Ag3Cl5 (C2/m)

The starting structure is a guess, made by putting other elements into another crystal's structure, and relaxing or resizing it with learned potentials.

Structure relaxed by r2SCAN in the program VASP. Relaxed separately: PBEsol (VASP), the machine-learned potential PET-OMat-S and vdW-DF2 (VASP).

Computing times, on virtual CPUs of a shared Intel Xeon server
Method | k-points | One run
r2SCAN (VASP) | 8×8×8 | not given
r2SCAN (GPAW) | 8×8×8 | 9 min on 8 CPUs
PBEsol (VASP) | 8×8×8 | not given
vdW-DF2 (VASP) | 8×8×8 | not given
TPSS (VASP) | 8×8×8 | not given
PET-OMat-S | n/a | under 1 s on 1 CPU
One run is the wall time to compute the 8-atom cell from scratch, at fixed geometry with those k-points, plus any analysis of its bands, orbitals and charges, which differs between methods.

vdW-DF2 is the second nonlocal van der Waals functional, made for molecules. The density of states is a broadened average over interpolated bands, and can be 20% or more from the value at the Fermi level itself.

Property | Method and value
Formation energy (eV/atom) | r2SCAN gives −0.568, PBEsol gives −0.436, PET-OMat-S gives −0.588, vdW-DF2 gives −0.633
Volume per atom (Å³) | r2SCAN gives 24.24, PBEsol gives 23.53, PET-OMat-S gives 26.98, vdW-DF2 gives 26.60
Bulk modulus (GPa) | PET-OMat-S gives 13
Density of states at E_F (states/eV per atom) | r2SCAN gives 0.31, PBEsol gives 0.30, vdW-DF2 gives 0.41

It has no band gap in r2SCAN, and the states at the Fermi level are mainly Ag d and Cl p. The tight-binding model GFN1-xTB has no result, as it relaxes the parent to another structure.

At 0 K, PET-OMat-S finds no imaginary vibration in a supercell of 64 atoms.

data_Ag3Cl5
_symmetry_space_group_name_H-M 'C2/m'
_symmetry_Int_Tables_number 12
_cell_length_a 11.217
_cell_length_b 6.101
_cell_length_c 7.931
_cell_angle_alpha 90
_cell_angle_beta 134.4
_cell_angle_gamma 90
loop_
_atom_site_label
_atom_site_fract_x
_atom_site_fract_y
_atom_site_fract_z
Cl1 0 0.5 0
Cl2 0.1029 0 0.3952
Cl3 0.3076 0 0.21
Ag1 0 0 0
Ag2 0.597 0 0.3901